Relaxed crystal structures

V5Si (Cmmm), relaxed in r2SCAN:
{"group": "Cmmm", "cell": {"a": 4.076, "b": 12.319, "c": 3.12}, "sites": [["V", "2a", 0, 0, 0], ["V", "4i", 0, 0.3305, 0], ["V", "4j", 0, 0.1595, 0.5], ["Si", "2c", 0.5, 0, 0.5]]}

PuIn5 (Cmmm), relaxed in r2SCAN:
{"group": "Cmmm", "cell": {"a": 4.613, "b": 13.916, "c": 4.765}, "sites": [["Pu", "2a", 0, 0, 0], ["In", "2c", 0.5, 0, 0.5], ["In", "4i", 0, 0.3269, 0], ["In", "4j", 0, 0.1702, 0.5]]}

YIn5 (Cmmm), relaxed in r2SCAN:
{"group": "Cmmm", "cell": {"a": 4.662, "b": 13.803, "c": 4.689}, "sites": [["Y", "2a", 0, 0, 0], ["In", "2c", 0.5, 0, 0.5], ["In", "4i", 0, 0.3307, 0], ["In", "4j", 0, 0.1698, 0.5]]}

Fe5Ga (C2/m), relaxed in r2SCAN:
{"group": "C2/m", "cell": {"a": 8.595, "b": 4.078, "c": 5.019, "beta": 125.33}, "sites": [["Fe", "2a", 0, 0, 0], ["Fe", "4i", 0.3284, 0, 0.5035], ["Fe", "4i", 0.3388, 0, 0.0137], ["Ga", "2c", 0, 0, 0.5]]}
